Relaxed point defects in NS2 (P42nm)

Each is one defect in a periodic cell, named by the atoms that it adds and removes. Nearby atoms may have rearranged, and its site needn't be the most stable one. Unless it was free, the lattice is the bulk crystal's, which may come from another functional.

P in place of one S atom (N24PS47, charge -1), loosely relaxed in r2SCAN+rVV10:
72
Lattice="11.1513 0 0 0 11.1513 0 0 0 11.232" pbc="T T T"
N 10.314 8.384 0.011
N 8.383 10.314 0.013
N 2.685 0.735 0.061
N 0.729 2.694 0.079
S 3.557 3.559 0.094
S 9.859 9.859 0.276
P 1.156 1.162 0.36
S 7.238 1.63 1.239
S 9.626 3.846 1.196
S 1.629 7.239 1.243
S 3.843 9.628 1.193
S 9.187 1.93 1.841
N 8.379 4.756 1.799
N 4.754 8.384 1.802
S 1.928 9.19 1.843
N 6.394 2.885 1.913
N 2.884 6.397 1.918
S 6.894 4.359 2.082
S 4.358 6.899 2.088
S 3.985 1.7 3.15
S 9.481 7.183 3.087
S 7.182 9.483 3.092
S 1.699 3.989 3.156
S 7.542 7.542 3.705
N 2.75 0.822 3.799
N 0.821 2.754 3.804
S 3.635 3.635 3.779
N 10.349 8.421 3.751
N 8.421 10.349 3.755
S 1.264 1.266 4.017
S 9.903 9.903 3.987
S 7.274 1.605 4.977
S 9.568 3.896 4.973
S 1.605 7.272 4.979
S 3.895 9.568 4.972
S 9.211 1.961 5.6
N 6.394 2.844 5.62
N 8.323 4.773 5.613
N 2.845 6.396 5.625
N 4.773 8.325 5.614
S 1.96 9.21 5.601
S 6.841 4.326 5.844
S 4.327 6.843 5.849
S 9.48 7.181 6.829
S 7.181 9.481 6.833
S 3.978 1.691 6.911
S 1.694 3.977 6.918
S 3.629 3.625 7.543
S 7.544 7.543 7.455
N 10.353 8.426 7.47
N 8.426 10.353 7.475
N 2.746 0.813 7.575
N 0.817 2.743 7.579
S 9.907 9.906 7.712
S 1.266 1.262 7.816
S 7.27 1.601 8.731
S 9.549 3.901 8.724
S 1.601 7.27 8.733
S 3.902 9.548 8.723
N 6.379 2.839 9.346
S 9.207 1.965 9.36
N 8.3 4.778 9.358
N 2.837 6.38 9.357
N 4.778 8.299 9.361
S 1.966 9.207 9.363
S 6.818 4.319 9.582
S 4.317 6.819 9.592
S 3.91 1.626 10.644
S 9.452 7.152 10.566
S 7.151 9.451 10.569
S 1.62 3.916 10.656
S 7.512 7.51 11.183

P in place of one S atom (N24PS47, charge +1), loosely relaxed in r2SCAN+rVV10:
72
Lattice="11.1513 0 0 0 11.1513 0 0 0 11.232" pbc="T T T"
N 0.803 2.799 0.048
S 3.641 3.592 0.021
N 8.519 10.309 0.021
N 2.666 0.804 0.068
S 9.991 9.812 0.234
S 1.196 1.306 0.294
S 3.809 9.496 1.033
S 7.299 1.565 1.266
S 9.553 3.906 1.289
N 4.767 8.278 1.344
S 9.225 1.959 1.898
N 6.401 2.786 1.915
N 8.301 4.754 1.955
S 4.522 6.867 1.973
S 6.828 4.269 2.174
S 2.016 9.402 2.16
N 3.035 6.539 2.37
P 1.626 7.315 2.384
S 9.464 7.184 3.025
S 1.709 3.947 3.107
S 7.152 9.435 3.102
S 3.998 1.664 3.219
N 10.346 8.462 3.612
N 8.38 10.351 3.699
N 0.825 2.746 3.794
S 3.647 3.618 3.756
S 7.571 7.524 3.76
N 2.759 0.827 3.924
S 9.878 9.942 3.865
S 1.272 1.282 4.113
S 1.426 7.322 4.913
S 3.84 9.553 4.882
S 7.252 1.625 5.015
S 9.553 3.903 5.015
N 4.67 8.226 5.319
N 2.652 6.397 5.427
S 4.189 6.758 5.523
N 8.31 4.789 5.636
S 1.906 9.272 5.563
S 9.185 1.972 5.654
N 6.374 2.866 5.656
S 6.829 4.346 5.882
S 9.466 7.147 6.828
S 7.178 9.448 6.811
S 3.987 1.708 6.888
S 1.638 3.958 6.907
N 10.344 8.411 7.426
N 8.41 10.343 7.437
N 2.74 0.814 7.485
S 3.589 3.637 7.512
S 7.536 7.522 7.46
N 0.782 2.719 7.58
S 9.893 9.896 7.659
S 1.257 1.239 7.763
S 1.592 7.258 8.7
S 3.898 9.564 8.656
S 7.251 1.559 8.782
S 9.528 3.872 8.767
N 4.792 8.309 9.243
N 2.866 6.38 9.262
S 1.96 9.201 9.309
S 9.191 1.93 9.387
N 6.366 2.783 9.449
N 8.278 4.733 9.409
S 4.358 6.821 9.452
S 6.805 4.27 9.669
S 3.933 1.639 10.639
S 1.712 4.014 10.646
S 9.497 7.096 10.594
S 7.275 9.47 10.56
S 7.56 7.516 11.173
N 10.4 8.321 11.222

P in place of one S atom (N24PS47, atomic moments summing to 0.7 μB), loosely relaxed in r2SCAN+rVV10:
72
Lattice="11.1513 0 0 0 11.1513 0 0 0 11.232" pbc="T T T"
N 2.737 0.819 -0.001
N 10.333 8.406 0.006
N 8.391 10.332 0.013
S 3.601 3.597 0.103
S 9.87 9.88 0.253
P 1.218 1.192 0.441
S 7.243 1.588 1.222
S 9.548 3.88 1.22
S 1.593 7.251 1.227
S 3.897 9.537 1.225
S 9.178 1.949 1.85
N 6.372 2.84 1.853
N 8.309 4.761 1.86
N 2.836 6.371 1.864
N 4.769 8.293 1.869
S 1.962 9.183 1.856
S 6.825 4.321 2.088
S 4.321 6.812 2.102
S 9.477 7.178 3.105
S 7.179 9.469 3.11
S 3.999 1.697 3.168
S 1.693 3.994 3.166
S 7.54 7.531 3.732
N 2.76 0.825 3.816
N 0.825 2.753 3.816
S 3.634 3.636 3.782
N 10.352 8.42 3.751
N 8.42 10.346 3.753
S 1.275 1.27 4.04
S 9.903 9.902 3.983
S 7.272 1.606 4.977
S 9.57 3.901 4.976
S 1.608 7.272 4.98
S 3.906 9.565 4.977
S 9.21 1.963 5.599
N 6.396 2.846 5.623
N 8.324 4.776 5.61
N 2.845 6.393 5.628
N 4.779 8.319 5.612
S 1.968 9.209 5.602
S 6.844 4.329 5.848
S 4.328 6.84 5.853
S 9.478 7.183 6.842
S 7.183 9.474 6.849
S 4.001 1.692 6.888
S 1.697 3.992 6.89
N 2.76 0.822 7.538
N 0.83 2.748 7.54
S 3.643 3.638 7.486
S 7.542 7.538 7.473
N 10.356 8.425 7.482
N 8.423 10.354 7.489
S 9.905 9.905 7.72
S 1.275 1.264 7.764
S 7.27 1.603 8.716
S 9.565 3.899 8.73
S 1.596 7.264 8.727
S 3.904 9.551 8.726
S 9.205 1.959 9.348
N 6.391 2.848 9.348
N 8.323 4.774 9.377
N 2.834 6.384 9.372
N 4.771 8.304 9.374
S 1.964 9.199 9.35
S 6.837 4.327 9.592
S 4.317 6.824 9.606
S 3.918 1.675 10.594
S 1.678 3.889 10.584
S 9.461 7.168 10.584
S 7.16 9.451 10.589
N 0.83 2.7 11.211
S 7.52 7.512 11.21

C in place of one N atom (CN23S48, charge -1), loosely relaxed in r2SCAN+rVV10:
72
Lattice="11.1513 0 0 0 11.1513 0 0 0 11.232" pbc="T T T"
N 10.264 8.427 0.117
N 8.264 10.286 0.13
S 0.264 1.407 0.306
S 9.744 9.87 0.433
S 3.828 9.533 1.217
S 7.04 1.629 1.293
S 9.589 3.631 1.262
S 1.505 7.281 1.259
N 8.407 4.679 1.782
N 4.693 8.273 1.849
N 6.262 2.972 1.897
N 2.74 6.383 1.875
S 1.89 9.225 1.854
S 8.955 1.811 2.016
S 6.889 4.398 2.04
S 4.237 6.791 2.086
S 3.954 1.745 3.09
S 9.45 7.169 3.114
S 7.107 9.414 3.139
S 1.595 3.946 3.155
N 2.734 0.824 3.711
N 0.761 2.691 3.836
S 3.547 3.652 3.773
S 7.505 7.479 3.759
N 10.3 8.424 3.766
N 8.329 10.308 3.791
S 1.243 1.211 3.985
S 9.825 9.897 4.003
S 7.226 1.633 4.97
S 9.577 3.87 4.999
S 1.571 7.279 5.007
S 3.888 9.556 4.964
S 9.155 1.95 5.648
N 6.376 2.907 5.57
N 8.356 4.782 5.635
N 4.752 8.314 5.628
S 1.952 9.221 5.631
N 2.803 6.402 5.665
S 6.853 4.376 5.81
S 4.288 6.841 5.884
S 4.023 1.724 6.839
S 9.484 7.24 6.848
S 1.697 3.956 6.904
S 7.145 9.485 6.889
N 0.869 2.682 7.536
S 3.654 3.65 7.477
S 7.548 7.552 7.503
N 10.336 8.505 7.473
N 8.368 10.384 7.533
N 2.845 0.815 7.56
S 9.864 9.973 7.734
S 1.35 1.218 7.794
S 7.262 1.686 8.599
S 3.922 9.568 8.736
S 9.678 3.84 8.79
S 1.549 7.354 8.776
N 6.44 2.99 9.151
N 4.752 8.277 9.343
S 9.181 1.917 9.377
N 8.469 4.794 9.391
N 2.753 6.422 9.403
S 1.979 9.283 9.393
S 6.947 4.43 9.482
S 4.257 6.811 9.592
S 4.335 1.747 10.592
S 9.468 7.189 10.592
S 7.092 9.399 10.612
S 1.991 3.584 10.7
N 2.896 1.093 11.12
C 1.846 1.852 11.17
S 3.99 3.721 11.166
S 7.502 7.455 11.187

C in place of one N atom (CN23S48, charge +1), loosely relaxed in r2SCAN+rVV10:
72
Lattice="11.1513 0 0 0 11.1513 0 0 0 11.232" pbc="T T T"
N 2.904 1.237 0.005
S 7.462 7.519 0.008
N 10.28 8.337 0.112
N 8.389 10.301 0.194
S 3.769 3.977 0.305
S 4.226 1.939 0.447
S 9.852 9.802 0.452
S 7.275 1.606 1.229
S 9.66 3.754 1.208
S 3.848 9.553 1.197
S 1.556 7.276 1.317
N 6.435 2.95 1.746
N 8.481 4.751 1.797
S 1.914 9.238 1.848
N 4.741 8.362 1.897
S 9.16 1.898 1.965
S 6.968 4.414 1.968
N 2.812 6.439 1.987
S 4.3 6.891 2.192
S 1.779 3.91 2.989
S 9.488 7.216 3.171
S 7.152 9.469 3.197
S 4.16 1.738 3.31
N 0.902 2.615 3.436
N 2.897 0.803 3.702
S 1.363 1.152 3.733
S 3.662 3.675 3.849
S 7.542 7.528 3.792
N 10.336 8.46 3.842
N 8.374 10.353 3.862
S 9.864 9.93 4.096
S 7.243 1.612 4.959
S 9.578 3.858 4.968
S 1.564 7.288 4.994
S 3.931 9.508 5.01
S 9.177 1.936 5.605
N 6.394 2.898 5.55
N 8.37 4.779 5.603
N 2.804 6.378 5.582
S 1.982 9.207 5.633
N 4.779 8.255 5.665
S 6.872 4.37 5.798
S 4.293 6.78 5.854
S 3.978 1.712 6.839
S 1.667 4.004 6.792
S 9.474 7.171 6.925
S 7.135 9.42 6.898
N 2.689 0.825 7.321
N 0.768 2.747 7.375
S 1.195 1.247 7.522
S 3.592 3.646 7.472
S 7.522 7.49 7.523
N 8.357 10.316 7.54
N 10.322 8.422 7.587
S 9.844 9.897 7.807
S 7.008 1.529 8.613
S 9.365 3.793 8.726
S 3.841 9.625 8.749
S 1.596 7.264 8.769
S 8.947 1.843 9.253
N 6.16 2.76 9.312
N 8.139 4.668 9.377
N 2.859 6.425 9.423
N 4.747 8.411 9.391
S 1.907 9.224 9.357
S 6.644 4.229 9.586
S 4.333 6.923 9.632
S 9.394 7.151 10.615
S 1.957 3.672 10.658
S 7.158 9.487 10.675
S 0.289 1.301 10.761
C 1.788 1.924 10.95

C in place of one N atom (CN23S48, atomic moments summing to 0.7 μB), loosely relaxed in r2SCAN+rVV10:
72
Lattice="11.1513 0 0 0 11.1513 0 0 0 11.232" pbc="T T T"
N 8.303 10.333 0.148
N 10.294 8.469 0.152
S 9.784 9.919 0.441
S 0.438 1.477 0.47
S 1.478 7.288 1.232
S 3.823 9.517 1.187
S 9.468 3.722 1.342
S 7.055 1.561 1.409
N 2.72 6.393 1.832
S 1.887 9.224 1.825
N 8.243 4.694 1.874
N 4.697 8.284 1.857
N 6.218 2.862 2.005
S 8.969 1.855 2.078
S 6.743 4.33 2.138
S 4.212 6.808 2.07
S 3.788 1.669 2.934
S 9.399 7.148 3.146
S 1.482 3.949 3.158
S 7.094 9.433 3.158
N 2.591 0.796 3.641
S 3.477 3.62 3.56
S 7.461 7.494 3.772
N 10.27 8.388 3.798
N 8.33 10.308 3.813
N 0.684 2.722 3.911
S 1.14 1.23 4.034
S 9.816 9.866 4.04
S 3.829 9.54 4.921
S 1.538 7.249 4.984
S 7.223 1.608 5.073
S 9.528 3.891 5.065
N 2.79 6.38 5.619
N 4.72 8.31 5.566
S 1.907 9.19 5.591
S 9.156 1.961 5.708
N 6.351 2.869 5.671
N 8.292 4.781 5.7
S 4.276 6.83 5.821
S 6.801 4.351 5.901
S 3.991 1.679 6.725
S 1.667 3.96 6.845
S 9.47 7.204 6.888
S 7.162 9.489 6.904
S 3.646 3.63 7.325
N 2.783 0.796 7.41
N 0.85 2.698 7.516
S 7.532 7.552 7.516
N 10.337 8.455 7.521
N 8.394 10.372 7.562
S 1.309 1.218 7.725
S 9.881 9.93 7.774
S 7.373 1.677 8.74
S 1.599 7.324 8.748
S 3.921 9.591 8.658
S 9.811 3.832 8.839
N 4.798 8.343 9.285
S 1.994 9.263 9.341
S 9.308 1.915 9.442
N 6.562 2.964 9.378
N 8.593 4.778 9.404
N 2.846 6.432 9.351
S 4.341 6.867 9.522
S 7.087 4.428 9.596
S 4.369 1.702 10.361
S 9.492 7.227 10.648
S 7.126 9.446 10.637
S 4.148 3.757 10.73
N 2.941 1.14 10.787
S 2.139 3.682 11.001
C 1.942 1.915 11.162
S 7.525 7.504 11.227
